Relaxed structures from a DFT study of these cases:
- B in place of one W atom 1.2 Å below the Si-terminated tetragonal WSi2(112) surface
- B in place of one W atom 3.1 Å below the Si-terminated tetragonal WSi2(112) surface
- B in place of one W atom 5.1 Å below the Si-terminated tetragonal WSi2(112) surface

They can include metastable forms, forms that only their symmetry keeps from distorting, and reference structures, such as a clean host or a free molecule. Many lattices were held, and may come from another functional. Learned potentials proposed many of the starting structures, and made any amorphous part.

A slab (1 B, 48 Si and 19 W atoms), relaxed in rev-vdW-DF2 with the first 20 atoms held:
68
Lattice="9.1245 0 0 -4.5622 9.0855 0 0 0 24" pbc="T T F"
Si 2.281 3.577 5.5
Si 6.843 3.577 5.5
Si -2.281 8.12 5.5
Si 2.281 8.12 5.5
Si 0 2.423 6.17
Si 4.562 2.423 6.17
Si 0 6.966 6.17
Si 4.562 6.966 6.17
W 2.281 1.302 6.821
W 6.843 1.302 6.821
W -2.281 5.844 6.821
W 2.281 5.844 6.821
Si 0 0.18 7.473
Si 4.562 0.18 7.473
Si 0 4.723 7.473
Si 4.562 4.723 7.473
Si 2.281 3.569 8.143
Si 6.843 3.569 8.143
Si -2.281 8.111 8.143
Si 2.281 8.111 8.143
W -0.004 2.44 8.812
W 4.566 2.438 8.823
W 0.001 6.979 8.812
W 4.56 6.981 8.811
Si 2.28 1.304 9.422
Si 6.843 1.3 9.418
Si -2.283 5.842 9.417
Si 2.279 5.841 9.438
Si 0 0.156 10.104
Si 4.553 0.157 10.112
Si 0.009 4.698 10.144
Si 4.555 4.699 10.11
W 2.277 3.553 10.771
W 6.851 3.574 10.783
W -2.292 8.114 10.769
W 2.283 8.102 10.768
Si 0.009 2.435 11.44
Si -0.003 6.972 11.407
Si 4.563 6.973 11.435
Si 4.563 2.44 11.46
Si 2.277 1.295 12.124
Si 6.827 1.302 12.098
Si -2.279 5.846 12.1
Si 2.276 5.836 12.168
W 4.561 0.141 12.737
W -0.009 0.174 12.741
W 4.571 4.709 12.713
W 0 4.706 12.777
Si 2.377 3.611 13.325
Si 2.265 8.152 13.294
Si 6.834 3.557 13.381
Si -2.287 8.086 13.368
Si -0.006 6.959 14.027
Si -0.101 2.389 14.106
Si 4.506 2.427 14.241
Si 4.52 6.916 14.158
W 2.275 1.195 14.68
W 6.796 1.257 14.662
W -2.348 5.785 14.658
Si -0.085 0.213 15.359
Si 4.263 4.77 15.368
Si 4.625 0.08 15.522
Si 1.539 3.603 15.525
Si 2.595 7.71 15.594
Si 6.407 3.465 15.809
Si -0.121 5.366 15.83
Si -2.359 8.007 15.828
B 0.701 7.186 16.004

A slab (1 B, 48 Si and 19 W atoms), relaxed in rev-vdW-DF2 with the first 20 atoms held:
68
Lattice="9.1245 0 0 -4.5622 9.0855 0 0 0 24" pbc="T T F"
Si 2.281 3.577 5.5
Si 6.843 3.577 5.5
Si -2.281 8.12 5.5
Si 2.281 8.12 5.5
Si 0 2.423 6.17
Si 4.562 2.423 6.17
Si 0 6.966 6.17
Si 4.562 6.966 6.17
W 2.281 1.302 6.821
W 6.843 1.302 6.821
W -2.281 5.844 6.821
W 2.281 5.844 6.821
Si 0 0.18 7.473
Si 4.562 0.18 7.473
Si 0 4.723 7.473
Si 4.562 4.723 7.473
Si 2.281 3.569 8.143
Si 6.843 3.569 8.143
Si -2.281 8.111 8.143
Si 2.281 8.111 8.143
W -0.005 2.436 8.815
W 4.567 2.44 8.815
W 0.002 6.984 8.801
W 4.559 6.98 8.818
Si 2.28 1.3 9.41
Si 6.842 1.297 9.422
Si -2.282 5.847 9.414
Si 2.283 5.847 9.431
Si -0.003 0.144 10.112
Si 4.566 0.154 10.1
Si 0.01 4.705 10.091
Si 4.559 4.707 10.146
W 2.289 3.561 10.763
W 6.835 3.575 10.778
W -2.28 8.123 10.753
W 2.279 8.1 10.804
Si 0.002 2.427 11.425
Si 4.556 2.459 11.444
Si 0.007 6.978 11.435
Si 4.549 6.977 11.474
Si 2.277 1.298 12.091
Si 6.844 1.305 12.094
Si 2.259 5.812 12.101
Si -2.269 5.856 12.086
W -0.013 0.13 12.749
W 4.574 0.183 12.72
W -0.016 4.672 12.656
W 4.551 4.737 12.79
Si -2.261 8.111 13.335
Si 2.217 3.565 13.405
Si 6.875 3.604 13.368
Si 2.277 8.149 13.491
Si -0.007 2.405 14.109
Si 4.526 2.422 14.123
Si 0.011 7.055 14.079
Si 4.8 6.974 14.223
W -2.092 5.825 14.647
W 2.257 1.251 14.656
W 6.85 1.367 14.659
Si 3.155 5.214 14.95
B 1.837 6.751 15.028
Si 4.594 0.25 15.349
Si 0.331 5.005 15.257
Si 9.053 0.123 15.375
Si 6.662 3.612 15.777
Si -2.07 8.042 15.851
Si 2.087 3.38 15.979
Si 2.129 8.363 16.306

A slab (1 B, 48 Si and 19 W atoms), relaxed in rev-vdW-DF2 with the first 20 atoms held:
68
Lattice="9.1245 0 0 -4.5622 9.0855 0 0 0 24" pbc="T T F"
Si 2.281 3.577 5.5
Si 6.843 3.577 5.5
Si -2.281 8.12 5.5
Si 2.281 8.12 5.5
Si 0 2.423 6.17
Si 4.562 2.423 6.17
Si 0 6.966 6.17
Si 4.562 6.966 6.17
W 2.281 1.302 6.821
W 6.843 1.302 6.821
W -2.281 5.844 6.821
W 2.281 5.844 6.821
Si 0 0.18 7.473
Si 4.562 0.18 7.473
Si 0 4.723 7.473
Si 4.562 4.723 7.473
Si 2.281 3.569 8.143
Si 6.843 3.569 8.143
Si -2.281 8.111 8.143
Si 2.281 8.111 8.143
W 0 2.44 8.814
W 4.562 2.442 8.821
W -0.001 6.983 8.812
W 4.562 6.98 8.819
Si 2.28 1.303 9.419
Si 6.841 1.302 9.426
Si -2.282 5.841 9.418
Si 2.282 5.844 9.423
Si -0.002 0.155 10.099
Si 4.57 0.159 10.113
Si 0.001 4.698 10.107
Si 4.562 4.694 10.12
W 2.282 3.564 10.773
W 6.844 3.572 10.784
W -2.279 8.117 10.764
W 2.272 8.102 10.77
Si -0.004 6.98 11.45
Si 4.569 6.978 11.437
Si 0.004 2.432 11.459
Si 4.558 2.448 11.48
Si 2.291 1.287 12.078
Si 6.852 1.289 12.12
Si -2.293 5.848 12.099
Si 2.231 5.807 12.151
W 0.005 0.143 12.697
W 4.587 0.15 12.747
W -0.043 4.689 12.707
W 4.56 4.709 12.753
Si 2.36 8.065 13.319
Si 2.245 3.526 13.37
Si 6.817 3.523 13.386
Si -2.242 8.113 13.372
B 2.977 6.043 14.12
Si -0.065 6.938 14.126
Si 4.706 7.085 14.216
Si 0.026 2.468 14.269
Si 4.497 2.531 14.32
W 2.247 1.22 14.596
W 6.841 1.205 14.668
W -2.28 5.802 14.661
Si 0.086 4.688 15.332
Si -0.024 0.207 15.373
Si 4.468 0.352 15.396
Si 4.649 4.71 15.445
Si 1.668 7.796 15.649
Si 7.059 3.435 15.865
Si -2.435 8.058 15.907
Si 2.344 5.557 16.013

A slab (1 B, 48 Si and 19 W atoms), relaxed in rev-vdW-DF2 with the first 20 atoms held:
68
Lattice="9.1245 0 0 -4.5622 9.0855 0 0 0 24" pbc="T T F"
Si 2.281 3.577 5.5
Si 6.843 3.577 5.5
Si -2.281 8.12 5.5
Si 2.281 8.12 5.5
Si 0 2.423 6.17
Si 4.562 2.423 6.17
Si 0 6.966 6.17
Si 4.562 6.966 6.17
W 2.281 1.302 6.821
W 6.843 1.302 6.821
W -2.281 5.844 6.821
W 2.281 5.844 6.821
Si 0 0.18 7.473
Si 4.562 0.18 7.473
Si 0 4.723 7.473
Si 4.562 4.723 7.473
Si 2.281 3.569 8.143
Si 6.843 3.569 8.143
Si -2.281 8.111 8.143
Si 2.281 8.111 8.143
W 0.001 2.436 8.814
W 4.561 2.437 8.816
W 0.002 6.984 8.812
W 4.559 6.983 8.817
Si 2.281 1.299 9.419
Si 6.843 1.299 9.421
Si -2.285 5.847 9.42
Si 2.277 5.844 9.415
Si -0.001 0.151 10.116
Si 4.563 0.155 10.113
Si 0.007 4.697 10.088
Si 4.563 4.701 10.109
W 2.282 3.567 10.777
W 6.837 3.573 10.77
W -2.284 8.118 10.771
W 2.286 8.095 10.802
Si 0.001 2.425 11.444
Si -0.013 6.981 11.425
Si 4.562 2.433 11.452
Si 4.57 6.977 11.461
Si 2.279 1.306 12.113
Si 6.843 1.277 12.107
Si 2.326 5.822 12.096
Si -2.27 5.859 12.12
W -0.008 0.157 12.746
W 4.557 0.154 12.726
W -0.034 4.679 12.679
W 4.609 4.697 12.72
Si 6.875 3.536 13.361
Si 2.338 3.599 13.376
Si 2.206 8.032 13.444
Si -2.312 8.103 13.379
B 1.372 5.983 13.938
Si -0.008 2.467 14.148
Si 4.596 2.447 14.179
Si 4.591 6.937 14.242
Si -0.171 7.196 14.408
W 6.873 1.241 14.655
W 2.314 1.298 14.672
W -2.256 5.789 14.68
Si 4.44 4.736 15.345
Si 0.141 4.846 15.273
Si 0.061 0.333 15.389
Si 4.613 0.249 15.453
Si 6.532 3.441 15.821
Si 2.285 3.554 15.878
Si 2.887 7.821 15.947
Si -2.314 8.065 15.924

A slab (1 B, 48 Si and 19 W atoms), relaxed in rev-vdW-DF2 with the first 20 atoms held:
68
Lattice="9.1245 0 0 -4.5622 9.0855 0 0 0 24" pbc="T T F"
Si 2.281 3.577 5.5
Si 6.843 3.577 5.5
Si -2.281 8.12 5.5
Si 2.281 8.12 5.5
Si 0 2.423 6.17
Si 4.562 2.423 6.17
Si 0 6.966 6.17
Si 4.562 6.966 6.17
W 2.281 1.302 6.821
W 6.843 1.302 6.821
W -2.281 5.844 6.821
W 2.281 5.844 6.821
Si 0 0.18 7.473
Si 4.562 0.18 7.473
Si 0 4.723 7.473
Si 4.562 4.723 7.473
Si 2.281 3.569 8.143
Si 6.843 3.569 8.143
Si -2.281 8.111 8.143
Si 2.281 8.111 8.143
W -0.011 2.437 8.827
W 0.004 6.974 8.83
W 4.562 6.981 8.826
W 4.571 2.447 8.87
Si 2.272 1.292 9.422
Si 6.839 1.297 9.433
Si -2.292 5.848 9.407
Si 2.295 5.84 9.411
Si 4.549 0.141 10.122
Si -0.013 0.159 10.122
Si 0.065 4.681 10.061
Si 4.565 4.711 10.127
W 2.296 3.551 10.78
W 6.903 3.598 10.834
W -2.314 8.107 10.771
W 2.266 8.083 10.784
Si 0.031 2.446 11.428
Si 4.563 2.415 11.501
Si -0.048 6.956 11.452
Si 4.519 6.997 11.454
Si 2.305 1.267 12.122
Si 6.831 1.272 12.127
B -0.58 4.862 12.078
Si 2.278 5.791 12.109
Si -2.386 5.899 12.117
W 4.559 0.062 12.733
W 0.002 0.21 12.748
W 4.568 4.723 12.722
Si 2.484 3.485 13.331
Si 6.573 3.462 13.381
Si -2.272 8.09 13.397
Si 2.254 8.076 13.388
Si 0.009 4.746 13.998
Si 4.547 6.999 14.181
Si 0.001 2.26 14.365
Si -0.009 7.13 14.507
Si 4.548 2.572 14.636
W 2.301 5.801 14.619
W 6.821 1.245 14.684
W 2.298 1.256 14.68
W -2.337 5.829 14.658
Si -0.008 0.066 15.385
Si 4.56 0.242 15.381
Si 4.555 4.804 15.439
Si -1.688 3.596 15.711
Si 1.791 3.568 15.733
Si -2.305 8.014 15.962
Si 2.263 8.002 15.955

A slab (1 B, 48 Si and 19 W atoms), relaxed in rev-vdW-DF2 with the first 20 atoms held:
68
Lattice="9.1245 0 0 -4.5622 9.0855 0 0 0 24" pbc="T T F"
Si 2.281 3.577 5.5
Si 6.843 3.577 5.5
Si -2.281 8.12 5.5
Si 2.281 8.12 5.5
Si 0 2.423 6.17
Si 4.562 2.423 6.17
Si 0 6.966 6.17
Si 4.562 6.966 6.17
W 2.281 1.302 6.821
W 6.843 1.302 6.821
W -2.281 5.844 6.821
W 2.281 5.844 6.821
Si 0 0.18 7.473
Si 4.562 0.18 7.473
Si 0 4.723 7.473
Si 4.562 4.723 7.473
Si 2.281 3.569 8.143
Si 6.843 3.569 8.143
Si -2.281 8.111 8.143
Si 2.281 8.111 8.143
W 0.01 2.437 8.827
W -0.004 6.973 8.83
W 4.562 6.98 8.827
W 4.553 2.447 8.868
Si 2.284 1.297 9.433
Si 6.851 1.292 9.421
Si -2.296 5.84 9.411
Si 2.291 5.848 9.408
Si 4.576 0.14 10.122
Si 0.014 0.159 10.121
Si -0.063 4.681 10.06
Si 4.562 4.71 10.127
W 2.222 3.597 10.834
W 6.829 3.551 10.78
W -2.265 8.082 10.784
W 2.314 8.108 10.771
Si -0.028 2.445 11.428
Si 4.562 2.415 11.5
Si 0.049 6.956 11.451
Si 4.605 6.996 11.453
Si 2.295 1.272 12.126
Si 6.822 1.267 12.122
B 0.578 4.858 12.078
Si -2.276 5.792 12.109
Si 2.388 5.896 12.118
W 4.566 0.063 12.733
W 0.003 0.208 12.747
W 4.56 4.722 12.722
Si 6.646 3.486 13.332
Si 2.555 3.462 13.379
Si -2.253 8.078 13.391
Si 2.274 8.088 13.393
Si -0.009 4.744 14
Si 4.582 6.996 14.181
Si -0.004 2.261 14.361
Si 0.008 7.13 14.504
Si 4.582 2.571 14.633
W -2.298 5.802 14.619
W 2.305 1.249 14.682
W 6.83 1.253 14.681
W 2.34 5.827 14.659
Si 0.018 0.066 15.383
Si 4.566 0.241 15.381
Si 4.574 4.802 15.441
Si -1.785 3.57 15.736
Si 1.695 3.594 15.708
Si -2.262 8.004 15.965
Si 2.307 8.014 15.951

A slab (1 B, 48 Si and 19 W atoms), relaxed in rev-vdW-DF2 with the first 20 atoms held:
68
Lattice="9.1245 0 0 -4.5622 9.0855 0 0 0 24" pbc="T T F"
Si 2.281 3.577 5.5
Si 6.843 3.577 5.5
Si -2.281 8.12 5.5
Si 2.281 8.12 5.5
Si 0 2.423 6.17
Si 4.562 2.423 6.17
Si 0 6.966 6.17
Si 4.562 6.966 6.17
W 2.281 1.302 6.821
W 6.843 1.302 6.821
W -2.281 5.844 6.821
W 2.281 5.844 6.821
Si 0 0.18 7.473
Si 4.562 0.18 7.473
Si 0 4.723 7.473
Si 4.562 4.723 7.473
Si 2.281 3.569 8.143
Si 6.843 3.569 8.143
Si -2.281 8.111 8.143
Si 2.281 8.111 8.143
W -0.001 2.432 8.804
W 4.563 2.442 8.844
W 0 6.982 8.815
W 4.561 6.986 8.812
Si 2.27 1.294 9.419
Si 6.854 1.293 9.418
Si -2.287 5.84 9.411
Si 2.285 5.841 9.411
Si 4.563 0.135 10.112
Si -0.002 0.168 10.122
Si 4.569 4.719 10.123
Si -0.001 4.706 10.185
W 2.27 3.564 10.75
W 6.856 3.568 10.775
W -2.286 8.099 10.779
W 2.285 8.098 10.78
Si -0.006 6.98 11.449
Si 4.575 2.435 11.453
Si -0.003 2.497 11.454
Si 4.569 6.972 11.464
Si 2.288 1.279 12.081
Si 6.831 1.287 12.096
Si -2.164 5.798 12.12
Si 2.182 5.798 12.108
W 4.557 0.139 12.724
W -0.008 0.194 12.739
W 4.577 4.693 12.731
Si 2.407 3.561 13.216
Si 6.858 3.587 13.331
Si -2.292 8.093 13.393
Si 2.278 8.076 13.367
Si 4.564 2.476 14.203
Si 4.538 6.988 14.164
Si -0.004 7.06 14.248
Si -0.083 2.288 14.283
W 2.311 1.304 14.655
W 6.81 1.25 14.663
W -2.315 5.786 14.666
W 2.254 5.772 14.657
B 1.382 3.52 14.951
Si 4.553 0.16 15.349
Si -0.064 4.885 15.313
Si 0.04 0.109 15.387
Si 4.54 4.784 15.365
Si 6.749 3.478 15.859
Si 2.355 8.024 15.923
Si -2.155 8.033 15.98
Si 2.937 3.229 16.397

A slab (1 B, 48 Si and 19 W atoms), relaxed in rev-vdW-DF2 with the first 20 atoms held:
68
Lattice="9.1245 0 0 -4.5622 9.0855 0 0 0 24" pbc="T T F"
Si 2.281 3.577 5.5
Si 6.843 3.577 5.5
Si -2.281 8.12 5.5
Si 2.281 8.12 5.5
Si 0 2.423 6.17
Si 4.562 2.423 6.17
Si 0 6.966 6.17
Si 4.562 6.966 6.17
W 2.281 1.302 6.821
W 6.843 1.302 6.821
W -2.281 5.844 6.821
W 2.281 5.844 6.821
Si 0 0.18 7.473
Si 4.562 0.18 7.473
Si 0 4.723 7.473
Si 4.562 4.723 7.473
Si 2.281 3.569 8.143
Si 6.843 3.569 8.143
Si -2.281 8.111 8.143
Si 2.281 8.111 8.143
W -0.02 2.433 8.82
W 4.551 2.425 8.827
W 0.018 6.992 8.847
W 4.579 6.982 8.792
Si 2.36 5.781 9.343
Si 2.252 1.284 9.419
Si 6.828 1.305 9.419
Si -2.296 5.852 9.44
Si 8.981 0.114 10.125
Si -0.043 4.672 10.117
Si 4.548 4.706 10.097
Si 4.596 0.145 10.175
B 1.481 7.139 10.55
W 2.247 3.577 10.738
W 6.803 3.567 10.759
W -2.294 8.115 10.764
Si 4.542 7.045 11.433
Si -0.04 2.44 11.466
Si 4.516 2.465 11.474
Si -0.19 7.011 11.641
Si 2.222 1.298 12.073
Si 6.789 1.265 12.091
Si -2.379 5.829 12.108
Si 2.186 5.83 12.062
W -0.065 0.166 12.715
W -0.085 4.697 12.741
W 4.467 4.751 12.698
W 4.496 0.209 12.765
Si 6.778 3.548 13.342
Si 2.198 3.557 13.348
Si 2.222 8.16 13.311
Si -2.354 8.102 13.371
Si -0.077 2.486 14.261
Si 4.485 2.493 14.253
Si -0.083 7.032 14.328
Si 4.5 7.031 14.275
W 2.213 1.276 14.632
W 2.207 5.848 14.586
W 6.774 1.311 14.68
W -2.356 5.814 14.672
Si 4.443 4.739 15.335
Si -0.079 0.194 15.351
Si 4.486 0.197 15.385
Si -0.067 4.73 15.368
Si 2.184 8.04 15.83
Si 2.128 3.512 15.893
Si 6.646 3.507 15.866
Si -2.412 8.051 15.914

A slab (1 B, 48 Si and 19 W atoms), relaxed in rev-vdW-DF2 with the first 20 atoms held:
68
Lattice="9.1245 0 0 -4.5622 9.0855 0 0 0 24" pbc="T T F"
Si 2.281 3.577 5.5
Si 6.843 3.577 5.5
Si -2.281 8.12 5.5
Si 2.281 8.12 5.5
Si 0 2.423 6.17
Si 4.562 2.423 6.17
Si 0 6.966 6.17
Si 4.562 6.966 6.17
W 2.281 1.302 6.821
W 6.843 1.302 6.821
W -2.281 5.844 6.821
W 2.281 5.844 6.821
Si 0 0.18 7.473
Si 4.562 0.18 7.473
Si 0 4.723 7.473
Si 4.562 4.723 7.473
Si 2.281 3.569 8.143
Si 6.843 3.569 8.143
Si -2.281 8.111 8.143
Si 2.281 8.111 8.143
W 0.008 2.426 8.828
W 4.582 2.433 8.819
W -0.018 6.981 8.793
W 4.546 6.993 8.848
Si 2.204 5.783 9.344
Si 2.309 1.285 9.42
Si 6.857 1.305 9.418
Si -2.268 5.851 9.441
Si 4.709 0.115 10.125
Si 0.014 4.707 10.097
Si 4.603 4.672 10.116
Si -0.03 0.144 10.174
B 3.08 7.148 10.548
W 2.317 3.578 10.737
W 6.879 3.567 10.759
W -2.27 8.116 10.764
Si 0.02 7.046 11.433
Si 4.601 2.442 11.466
Si 0.045 2.465 11.473
Si 4.752 7.011 11.639
Si 2.339 1.3 12.073
Si 6.897 1.268 12.092
Si -2.184 5.83 12.108
Si 2.378 5.833 12.058
W 4.626 0.167 12.712
W 4.648 4.698 12.741
W 0.096 4.753 12.696
W 0.064 0.209 12.764
Si 2.362 3.56 13.349
Si 6.911 3.551 13.344
Si 2.334 8.162 13.307
Si -2.204 8.102 13.371
Si 0.074 2.496 14.255
Si 4.637 2.489 14.261
Si 0.055 7.03 14.28
Si 4.636 7.033 14.318
W 2.348 1.277 14.631
W 2.356 5.852 14.583
W 6.913 1.314 14.678
W -2.208 5.816 14.672
Si 4.618 0.199 15.349
Si 0.108 4.739 15.332
Si 0.051 0.204 15.383
Si 4.616 4.728 15.367
Si 2.26 8.043 15.823
Si 2.378 3.514 15.894
Si 6.965 3.513 15.872
Si -2.315 8.054 15.912
